Relaxed structures from a DFT study of CH3C(CH3)CH3 adsorbed on Ru/Si-terminated CsCl-type RuSi(110)

They can include metastable forms and reference structures, such as a clean host or a free molecule. Learned potentials proposed many of the starting structures, and made any amorphous part.

A slab (C4H9Ru32Si32), relaxed in rev-vdW-DF2 with the first 32 atoms held:
77
Lattice="10.1525 0 0 -3.3842 9.5719 0 0 0 25" pbc="T T F"
Ru 0.846 1.196 6
Si 3.384 1.196 6
Ru 5.922 1.196 6
Si 8.46 1.196 6
Si 0 3.59 6
Ru 2.538 3.59 6
Si 5.076 3.59 6
Ru 7.614 3.59 6
Ru -0.846 5.982 6
Si 1.692 5.982 6
Ru 4.23 5.982 6
Si 6.768 5.982 6
Si -1.692 8.375 6
Ru 0.846 8.375 6
Si 3.384 8.375 6
Ru 5.922 8.375 6
Si 0 0 8.072
Ru 2.538 0 8.072
Si 5.076 0 8.072
Ru 7.614 0 8.072
Ru -0.846 2.393 8.072
Si 1.692 2.393 8.072
Ru 4.23 2.393 8.072
Si 6.768 2.393 8.072
Si -1.692 4.786 8.072
Ru 0.846 4.786 8.072
Si 3.384 4.786 8.072
Ru 5.922 4.786 8.072
Ru -2.538 7.179 8.072
Si 0 7.179 8.072
Ru 2.538 7.179 8.072
Si 5.076 7.179 8.072
Ru 0.851 1.199 10.094
Ru 5.89 1.221 10.113
Ru 2.573 3.566 10.114
Ru 7.612 3.588 10.095
Ru -0.844 5.983 10.084
Ru 4.228 5.98 10.092
Ru 0.847 8.381 10.096
Ru 5.923 8.377 10.084
Si 3.38 1.189 10.219
Si 8.465 1.199 10.179
Si -0.004 3.588 10.181
Si 5.082 3.596 10.215
Si 1.692 5.987 10.18
Si 6.769 5.984 10.174
Si -1.695 8.372 10.177
Si 3.384 8.37 10.179
Ru 7.614 0.001 12.109
Ru -0.844 2.391 12.132
Ru 0.845 4.787 12.114
Ru 5.933 4.808 12.131
Ru 2.538 7.176 12.131
Ru 7.611 7.173 12.118
Ru -0.865 9.545 12.135
Si 1.693 2.405 12.227
Si 6.774 2.401 12.235
Si 3.379 4.78 12.229
Si 1.692 9.561 12.228
Ru 4.232 2.38 12.295
Si -1.681 4.788 12.283
Si -0.004 7.163 12.281
Si 5.078 7.196 12.279
Si 6.752 9.559 12.274
C 4.25 2.303 14.592
H 2.913 0.551 14.716
H 5.532 0.518 14.835
H 2.072 2.118 14.885
H 6.425 2.057 14.88
H 3.369 4.301 14.904
H 5.154 4.291 14.866
C 3.005 1.579 15.115
C 5.474 1.571 15.151
C 4.263 3.719 15.177
H 3.071 1.494 16.22
H 5.412 1.575 16.259
H 4.283 3.65 16.285

A slab (C4H9Ru32Si32), relaxed in rev-vdW-DF2 with the first 32 atoms held:
77
Lattice="10.1525 0 0 -3.3842 9.5719 0 0 0 25" pbc="T T F"
Ru 0.846 1.196 6
Si 3.384 1.196 6
Ru 5.922 1.196 6
Si 8.46 1.196 6
Si 0 3.59 6
Ru 2.538 3.59 6
Si 5.076 3.59 6
Ru 7.614 3.59 6
Ru -0.846 5.982 6
Si 1.692 5.982 6
Ru 4.23 5.982 6
Si 6.768 5.982 6
Si -1.692 8.375 6
Ru 0.846 8.375 6
Si 3.384 8.375 6
Ru 5.922 8.375 6
Si 0 0 8.072
Ru 2.538 0 8.072
Si 5.076 0 8.072
Ru 7.614 0 8.072
Ru -0.846 2.393 8.072
Si 1.692 2.393 8.072
Ru 4.23 2.393 8.072
Si 6.768 2.393 8.072
Si -1.692 4.786 8.072
Ru 0.846 4.786 8.072
Si 3.384 4.786 8.072
Ru 5.922 4.786 8.072
Ru -2.538 7.179 8.072
Si 0 7.179 8.072
Ru 2.538 7.179 8.072
Si 5.076 7.179 8.072
Ru 5.904 1.171 10.045
Ru 7.633 3.616 10.045
Ru 0.847 1.193 10.089
Ru 2.536 3.593 10.088
Ru -0.84 5.99 10.093
Ru 4.227 5.983 10.088
Ru 0.841 8.367 10.093
Ru 5.927 8.375 10.088
Si 3.386 1.197 10.18
Si 8.43 1.218 10.201
Si -0.003 3.589 10.18
Si 5.107 3.568 10.199
Si 1.685 5.987 10.188
Si 6.769 5.98 10.18
Si -1.684 8.37 10.186
Si 3.383 8.378 10.179
Ru 2.547 0.006 12.128
Ru 7.603 0.013 12.126
Ru 4.249 2.394 12.126
Ru 9.289 2.4 12.127
Ru 0.838 4.778 12.13
Ru 5.928 4.766 12.127
Ru 2.543 7.189 12.13
Ru 7.612 7.168 12.128
Si 3.367 4.798 12.229
Si -3.369 9.561 12.219
Si 5.125 0.069 12.265
Si 1.694 2.394 12.272
Si 8.413 4.719 12.263
Si 0.001 7.179 12.256
Si 5.077 7.176 12.272
Si 6.77 2.38 12.97
C 6.79 2.38 14.947
H 7.992 0.55 15.113
H 5.427 0.666 15.148
H 8.956 2.046 15.085
H 4.601 2.245 15.117
H 7.782 4.332 15.144
H 6.003 4.429 15.091
C 8.012 1.602 15.446
C 5.507 1.718 15.463
C 6.854 3.826 15.452
H 8.037 1.609 16.551
H 5.504 1.737 16.569
H 6.823 3.83 16.557

A slab (C4H9Ru32Si32), relaxed in rev-vdW-DF2 with the first 32 atoms held:
77
Lattice="10.1525 0 0 -3.3842 9.5719 0 0 0 25" pbc="T T F"
Ru 0.846 1.196 6
Si 3.384 1.196 6
Ru 5.922 1.196 6
Si 8.46 1.196 6
Si 0 3.59 6
Ru 2.538 3.59 6
Si 5.076 3.59 6
Ru 7.614 3.59 6
Ru -0.846 5.982 6
Si 1.692 5.982 6
Ru 4.23 5.982 6
Si 6.768 5.982 6
Si -1.692 8.375 6
Ru 0.846 8.375 6
Si 3.384 8.375 6
Ru 5.922 8.375 6
Si 0 0 8.072
Ru 2.538 0 8.072
Si 5.076 0 8.072
Ru 7.614 0 8.072
Ru -0.846 2.393 8.072
Si 1.692 2.393 8.072
Ru 4.23 2.393 8.072
Si 6.768 2.393 8.072
Si -1.692 4.786 8.072
Ru 0.846 4.786 8.072
Si 3.384 4.786 8.072
Ru 5.922 4.786 8.072
Ru -2.538 7.179 8.072
Si 0 7.179 8.072
Ru 2.538 7.179 8.072
Si 5.076 7.179 8.072
Ru 4.212 5.956 10.045
Ru 5.94 8.401 10.045
Ru 0.852 1.204 10.093
Ru 5.918 1.197 10.088
Ru 2.532 3.58 10.093
Ru 7.618 3.589 10.088
Ru -0.846 5.978 10.089
Ru 0.843 8.378 10.087
Si 3.377 1.201 10.188
Si 8.461 1.194 10.18
Si 0.008 3.584 10.186
Si 5.076 3.592 10.18
Si 1.695 5.983 10.179
Si 6.738 6.004 10.201
Si -1.695 8.375 10.18
Si 3.415 8.354 10.199
Ru 4.235 2.404 12.129
Ru 9.305 2.383 12.128
Ru 0.855 4.792 12.128
Ru 5.911 4.799 12.127
Ru 2.557 7.18 12.126
Ru 7.597 7.186 12.127
Ru -0.853 9.564 12.13
Ru 4.236 9.553 12.126
Si 5.059 0.012 12.228
Si -1.676 4.775 12.219
Si 1.693 2.393 12.256
Si 6.769 2.391 12.272
Si 3.432 4.854 12.265
Si 0.001 7.179 12.272
Si 6.721 9.505 12.264
Si 5.081 7.172 12.969
C 5.092 7.168 14.946
H 6.226 5.295 15.107
H 3.666 5.506 15.148
H 7.243 6.755 15.101
H 2.898 7.114 15.099
H 6.156 9.082 15.144
H 4.381 9.245 15.092
C 6.281 6.342 15.449
C 3.782 6.558 15.456
C 5.21 8.61 15.452
H 6.295 6.338 16.555
H 3.77 6.584 16.561
H 5.179 8.615 16.558

A slab (C4H9Ru32Si32), relaxed in rev-vdW-DF2 with the first 32 atoms held:
77
Lattice="10.1525 0 0 -3.3842 9.5719 0 0 0 25" pbc="T T F"
Ru 0.846 1.196 6
Si 3.384 1.196 6
Ru 5.922 1.196 6
Si 8.46 1.196 6
Si 0 3.59 6
Ru 2.538 3.59 6
Si 5.076 3.59 6
Ru 7.614 3.59 6
Ru -0.846 5.982 6
Si 1.692 5.982 6
Ru 4.23 5.982 6
Si 6.768 5.982 6
Si -1.692 8.375 6
Ru 0.846 8.375 6
Si 3.384 8.375 6
Ru 5.922 8.375 6
Si 0 0 8.072
Ru 2.538 0 8.072
Si 5.076 0 8.072
Ru 7.614 0 8.072
Ru -0.846 2.393 8.072
Si 1.692 2.393 8.072
Ru 4.23 2.393 8.072
Si 6.768 2.393 8.072
Si -1.692 4.786 8.072
Ru 0.846 4.786 8.072
Si 3.384 4.786 8.072
Ru 5.922 4.786 8.072
Ru -2.538 7.179 8.072
Si 0 7.179 8.072
Ru 2.538 7.179 8.072
Si 5.076 7.179 8.072
Ru 0.845 1.194 10.095
Ru 5.924 1.197 10.084
Ru 2.538 3.591 10.084
Ru 7.615 3.595 10.095
Ru -0.88 6.008 10.114
Ru 4.236 5.985 10.096
Ru 0.845 8.373 10.092
Ru 5.956 8.353 10.113
Si 3.385 1.197 10.174
Si 8.461 1.201 10.179
Si 0 3.585 10.181
Si 5.073 3.585 10.177
Si 1.696 5.983 10.18
Si 6.763 5.976 10.219
Si -1.688 8.382 10.214
Si 3.379 8.373 10.18
Ru 2.555 0.016 12.13
Ru 7.616 -0.001 12.11
Ru 4.224 2.386 12.118
Ru 9.304 2.393 12.132
Ru 0.848 4.785 12.114
Ru 5.902 4.758 12.135
Ru 2.535 7.177 12.131
Si 0.006 0.007 12.237
Si -1.68 4.79 12.226
Si -0.004 7.173 12.229
Si 5.066 7.176 12.227
Si 5.092 0.006 12.279
Si 1.69 2.404 12.283
Si 6.76 2.372 12.274
Si 3.37 4.776 12.28
Ru 7.6 7.173 12.295
C 7.514 7.15 14.592
H 6.28 5.321 14.696
H 5.413 7.798 14.832
H 8.032 5.025 14.88
H -0.465 6.947 14.906
H -1.042 8.636 14.885
H 6.59 9.132 14.888
C 7.221 5.736 15.105
C -1.301 7.607 15.184
C 6.43 8.075 15.153
H 7.108 5.765 16.209
H -1.375 7.591 16.292
H 6.45 8.011 16.26

A slab (C4H9Ru32Si32), relaxed in rev-vdW-DF2 with the first 32 atoms held:
77
Lattice="10.1525 0 0 -3.3842 9.5719 0 0 0 25" pbc="T T F"
Ru 0.846 1.196 6
Si 3.384 1.196 6
Ru 5.922 1.196 6
Si 8.46 1.196 6
Si 0 3.59 6
Ru 2.538 3.59 6
Si 5.076 3.59 6
Ru 7.614 3.59 6
Ru -0.846 5.982 6
Si 1.692 5.982 6
Ru 4.23 5.982 6
Si 6.768 5.982 6
Si -1.692 8.375 6
Ru 0.846 8.375 6
Si 3.384 8.375 6
Ru 5.922 8.375 6
Si 0 0 8.072
Ru 2.538 0 8.072
Si 5.076 0 8.072
Ru 7.614 0 8.072
Ru -0.846 2.393 8.072
Si 1.692 2.393 8.072
Ru 4.23 2.393 8.072
Si 6.768 2.393 8.072
Si -1.692 4.786 8.072
Ru 0.846 4.786 8.072
Si 3.384 4.786 8.072
Ru 5.922 4.786 8.072
Ru -2.538 7.179 8.072
Si 0 7.179 8.072
Ru 2.538 7.179 8.072
Si 5.076 7.179 8.072
Ru 0.864 1.222 10.045
Ru 5.904 8.35 10.045
Ru 5.921 1.2 10.088
Ru 2.545 3.598 10.092
Ru 7.61 3.591 10.087
Ru -0.843 5.984 10.089
Ru 4.225 5.974 10.094
Ru 0.849 8.371 10.088
Si 3.382 1.196 10.179
Si 8.491 1.175 10.199
Si 0 3.587 10.179
Si 5.069 3.594 10.188
Si 1.7 5.977 10.186
Si 6.768 5.985 10.181
Si -1.723 8.397 10.201
Si 3.387 8.376 10.18
Ru 2.522 0.006 12.126
Ru 7.634 0.002 12.126
Ru -0.84 2.375 12.126
Ru 4.221 2.385 12.129
Ru 0.843 4.775 12.127
Ru 5.927 4.795 12.13
Ru 2.547 7.183 12.128
Ru 7.601 7.194 12.127
Si 6.751 2.405 12.228
Si 0.015 7.168 12.219
Si 5.079 -0.001 12.272
Si 1.643 2.323 12.267
Si -1.693 4.785 12.272
Si 3.384 4.784 12.256
Si 5.122 7.245 12.261
Si 0.017 0.011 12.97
C -3.377 9.559 14.947
H 7.969 0.141 15.072
H -0.504 2.118 15.12
H -2.426 7.583 15.083
H 5.195 8.04 15.133
H -1.278 8.942 15.132
H 1.247 1.79 15.16
C 5.407 9.076 15.441
C 0.262 1.405 15.468
C -2.281 8.613 15.452
H 5.383 9.105 16.546
H 0.238 1.399 16.574
H -2.293 8.581 16.557
